Relaxed surfaces of Cs2Hg3Te4 (Ibam)

Miller indices refer to the conventional cell with roughly a = 6.8 Å, b = 12.9 Å, c = 15.9 Å. A slab's termination, or an adsorbate's site, needn't be the most stable one. Unless it was free, the lattice is the bulk crystal's, which may come from another functional.

A (011) slab (8 Cs, 12 Hg and 16 Te atoms), relaxed in r2SCAN+rVV10 with the first 20 atoms held:
36
Lattice="6.8722 0 0 3.4361 10.0777 0 0 0 36.1062" pbc="T T F"
Te 8.361 5.02 13.045
Te 1.947 0.411 13.147
Hg 6.872 2.157 13.766
Cs 4.953 6.774 14.272
Te 4.925 3.08 15.373
Hg 3.436 0.649 15.575
Te 8.361 8.295 15.777
Cs 8.389 4.601 16.877
Hg 3.436 9.218 17.384
Te 1.947 0.887 18.002
Te 4.925 6.355 18.104
Hg 6.872 8.101 18.722
Cs 5.355 2.64 19.229
Te 8.819 9.024 20.329
Hg 3.436 6.593 20.532
Te 1.947 4.162 20.734
Cs 1.919 0.468 21.834
Hg 6.872 5.084 22.341
Te 4.925 6.831 22.959
Te 5.383 2.221 23.061
Te 8.356 4.684 8.099
Hg 3.518 5.829 9.281
Cs 1.99 1.16 9.381
Hg 6.972 4.886 10.52
Te 5.329 7.306 10.495
Te 5.415 2.416 10.817
Cs 8.772 8.766 11.941
Hg 3.488 3.29 12.496
Hg 3.384 3.951 23.61
Cs 8.409 8.553 24.165
Te 8.329 4.825 25.289
Hg 6.773 2.355 25.586
Te 4.979 10.013 25.611
Cs 4.882 6.081 26.725
Hg 3.354 1.412 26.825
Te 5.388 2.557 28.008

A (112) slab (20 Cs, 30 Hg and 40 Te atoms), relaxed in r2SCAN+rVV10 with the first 18 atoms held:
90
Lattice="10.6474 0 0 5.0401 13.5062 0 0 0 39.5472" pbc="T T F"
Te 13.634 9.103 17.739
Cs 10.257 11.019 18.153
Hg 8.072 3.673 18.258
Hg 5.268 10.426 18.258
Te 6.77 12.655 18.301
Te 11.262 3.474 19.103
Te 7.775 0.511 19.178
Cs 4.27 2.11 19.286
Hg 10.556 0.787 19.774
Hg 7.753 7.54 19.774
Cs 3.392 6.217 20.261
Te 7.047 4.853 20.444
Te 10.534 7.816 20.369
Te 5.932 9.178 21.247
Hg 10.237 4.654 21.29
Hg 7.434 11.407 21.29
Cs 13.093 10.814 21.394
Te 9.715 12.73 21.808
Te 9.198 0.338 8.149
Cs 6.088 2.284 8.14
Hg 11.204 1.94 8.398
Te 2.575 3.658 8.756
Te 8.673 5.011 9.089
Te 11.843 8.085 9.492
Hg 8.873 7.65 9.616
Cs 4.846 6.675 9.842
Hg 11.316 5.239 10.22
Te 11.107 12.732 10.6
Te 7.312 9.53 10.74
Cs 14.529 11.119 10.694
Hg 8.498 12.003 10.913
Hg 3.167 2.411 11.388
Cs 8.751 2.098 11.744
Te 1.572 0.303 11.895
Hg 11.287 8.887 11.945
Te 5.268 3.863 12.337
Te 11.283 4.821 12.986
Hg 10.985 12.923 13.29
Cs 7.892 6.616 13.409
Hg 3.174 5.684 13.502
Te 4.364 8.193 13.525
Te 10.514 9.665 14.338
Te 14.023 12.592 14.298
Cs 6.929 11.093 14.587
Hg 13.3 9.937 15.026
Hg 5.575 3.052 15.104
Cs 1.259 1.859 15.438
Te 4.868 0.342 15.592
Te 8.352 3.387 15.599
Hg 5.138 7.107 16.374
Hg 7.963 0.26 16.504
Te 3.757 4.76 16.49
Cs 10.906 6.426 16.575
Te 7.496 8.285 17.04
Te 0.166 0.042 22.507
Cs 7.403 1.901 22.973
Hg 10.347 8.067 23.043
Te 3.905 3.567 23.057
Hg 2.524 1.219 23.173
Te 9.957 4.94 23.948
Te 13.442 7.984 23.956
Cs 6.403 6.468 24.11
Hg 2.087 5.275 24.443
Hg 10.05 11.896 24.521
Cs 5.773 10.74 24.961
Te 9.326 9.241 25.249
Te 12.836 12.168 25.21
Te 3.298 0.134 26.022
Hg 4.488 2.642 26.046
Cs 10.418 1.711 26.138
Hg 12.364 8.909 26.258
Te 7.026 3.506 26.561
Te 2.394 4.463 27.21
Hg 12.062 12.946 27.602
Te 6.09 8.024 27.652
Cs 9.559 6.229 27.803
Hg 4.495 5.916 28.16
Hg 4.204 9.83 28.634
Te 5.39 12.303 28.807
Te 12.242 9.101 28.948
Cs 8.82 10.714 28.854
Hg 6.994 3.088 29.327
Cs 2.816 1.652 29.705
Hg 9.437 0.677 29.931
Te 6.467 0.242 30.055
Te 9.636 3.315 30.459
Te 5.087 4.669 30.791
Hg 7.105 6.387 31.149
Cs 12.221 6.043 31.407
Te 9.111 7.989 31.398

A (001) slab (8 Cs, 12 Hg and 16 Te atoms), relaxed in r2SCAN+rVV10 with the first 12 atoms held:
36
Lattice="6.8722 0 0 0 12.9086 0 0 0 31.8593" pbc="T T F"
Te 1.947 1.712 13.797
Te 5.383 4.742 13.797
Te 1.489 8.166 13.797
Te 4.925 11.197 13.797
Cs 5.355 1.531 15.93
Cs 1.919 4.923 15.93
Cs 4.953 7.986 15.93
Cs 1.517 11.377 15.93
Te 1.947 1.712 18.062
Te 5.383 4.742 18.062
Te 1.489 8.166 18.062
Te 4.925 11.197 18.062
Cs 1.519 1.498 8.769
Cs 1.917 7.952 8.769
Te 4.947 1.81 10.33
Te 5.362 8.265 10.33
Te 1.386 4.749 10.38
Te 2.05 11.203 10.38
Hg 3.544 4.228 11.887
Hg 6.765 10.683 11.887
Hg 3.508 0.105 12.085
Hg 6.8 6.559 12.085
Hg 6.85 2.567 12.151
Hg 3.458 9.021 12.151
Hg 3.414 3.888 19.709
Hg 0.022 10.342 19.709
Hg 0.072 6.349 19.774
Hg 3.364 12.804 19.774
Hg 0.108 2.226 19.972
Hg 3.328 8.68 19.972
Te 4.822 1.705 21.48
Te 1.511 4.644 21.53
Te 5.486 8.16 21.48
Te 1.925 11.098 21.53
Cs 4.955 4.957 23.091
Cs 5.353 11.411 23.091

A (112) slab (12 Cs, 18 Hg and 24 Te atoms), relaxed in r2SCAN+rVV10 with the first 22 atoms held:
54
Lattice="10.6474 0 0 5.0401 13.5062 0 0 0 30.7032" pbc="T T F"
Cs 4.874 6.781 12.477
Hg 11.161 5.458 12.964
Hg 8.357 12.211 12.964
Cs 14.644 10.888 13.452
Te 7.652 9.524 13.635
Te 11.139 12.487 13.56
Te 1.497 0.343 14.437
Hg 2.998 2.572 14.48
Hg 10.842 9.326 14.48
Cs 8.657 1.979 14.585
Te 5.28 3.895 14.999
Te 11.416 4.685 15.704
Cs 8.039 6.602 16.118
Hg 3.05 6.008 16.223
Hg 10.894 12.761 16.223
Te 4.552 8.237 16.266
Te 10.597 9.6 17.143
Te 14.085 12.563 17.068
Cs 7.092 11.199 17.251
Hg 5.535 3.123 17.739
Hg 13.379 9.876 17.739
Cs 1.175 1.799 18.227
Te 5.76 5.072 8.057
Hg 6.195 7.806 8.577
Cs 12.618 6.324 8.796
Te 9.005 8.008 8.779
Te 4.248 9.453 9.458
Cs 11.366 11.151 9.84
Hg 7.677 5.206 9.906
Hg 5.56 11.783 9.963
Te 7.998 12.957 10.222
Te 9.213 0.269 10.758
Hg 0.81 1.653 11.256
Cs 5.708 2.136 11.274
Hg 8.738 8.513 11.403
Te 2.369 3.827 11.563
Te 11.853 8.167 12.273
Te 8.41 5.045 12.448
Te 8.286 3.536 18.255
Te 4.844 0.414 18.431
Te 3.679 4.754 19.14
Hg 7.958 0.067 19.3
Cs 10.988 6.444 19.43
Hg 5.238 6.927 19.447
Te 7.483 8.312 19.945
Te 13.738 9.13 20.481
Hg 5.529 10.304 20.74
Hg 9.019 3.375 20.797
Cs 10.37 10.935 20.863
Te 6.84 12.634 21.246
Te 7.691 0.572 21.924
Cs 4.079 2.257 21.907
Hg 10.501 0.774 22.127
Te 10.936 3.509 22.646

A (132) slab (16 Cs, 24 Hg and 32 Te atoms), relaxed in r2SCAN+rVV10 with the first 30 atoms held:
72
Lattice="10.6474 0 0 -3.8309 19.5461 0 0 0 30.3017" pbc="T T F"
Te 3.802 6.242 12.97
Cs 2.576 18.379 13.056
Hg 6.992 5.458 13.345
Hg -0.247 15.232 13.345
Te 5.071 11.29 13.359
Hg 9.529 2.158 13.501
Hg 2.29 11.931 13.501
Te 6.748 2.799 13.644
Hg 4.827 8.63 13.658
Hg -2.412 18.403 13.658
Cs 5.412 15.256 13.947
Te 8.017 7.846 14.032
Te 0.702 3.946 14.788
Te 5.954 19.192 14.84
Cs -2.07 11.736 14.898
Cs 1.024 7.958 15.404
Te 3.648 0.502 15.462
Te -1.748 15.748 15.514
Te 1.584 11.848 16.269
Cs 4.189 4.438 16.355
Hg 1.366 1.291 16.644
Hg 4.775 11.064 16.644
Te 2.854 16.896 16.658
Hg 7.311 7.763 16.8
Hg 0.072 17.536 16.8
Te 4.53 8.404 16.943
Hg -0.799 4.463 16.957
Hg 2.609 14.236 16.957
Cs 7.025 1.316 17.246
Te 5.799 13.452 17.331
Te 1.325 12.35 8.138
Te 4.255 8.984 8.763
Cs 1.51 16.411 8.814
Te 6.181 0.67 9.577
Cs 4.73 12.922 9.786
Hg 2.11 10.17 9.909
Te 7.371 5.783 10.129
Hg 7.148 3.095 10.228
Hg -0.14 13.015 10.245
Te 5.116 16.758 10.208
Hg 5.058 19.483 10.197
Hg 4.865 7.015 10.5
Cs 7.729 9.701 10.587
Te -0.405 2.233 10.744
Hg -2.96 16.183 10.827
Te -0.906 17.9 11.446
Te -2.472 13.491 11.517
Cs 0.156 6.083 11.582
Cs 3.341 2.225 11.841
Te 0.567 10.049 12.159
Te 2.048 14.478 12.189
Te 7.554 5.216 18.113
Te -1.613 9.645 18.143
Cs 6.26 17.469 18.461
Cs -1.202 13.611 18.72
Te 1.426 6.203 18.785
Te -0.14 1.795 18.855
Hg 1.914 3.511 19.474
Te -0.641 17.461 19.558
Cs 1.873 9.993 19.714
Hg 4.736 12.679 19.802
Hg 4.543 0.211 20.104
Te 4.485 2.936 20.094
Hg -0.906 6.679 20.057
Hg 2.454 16.599 20.074
Te 2.231 13.911 20.173
Hg 7.491 9.524 20.392
Cs 4.872 6.773 20.515
Te 3.421 19.024 20.725
Cs 8.092 3.283 21.488
Te 5.346 10.71 21.539
Te 8.276 7.344 22.163
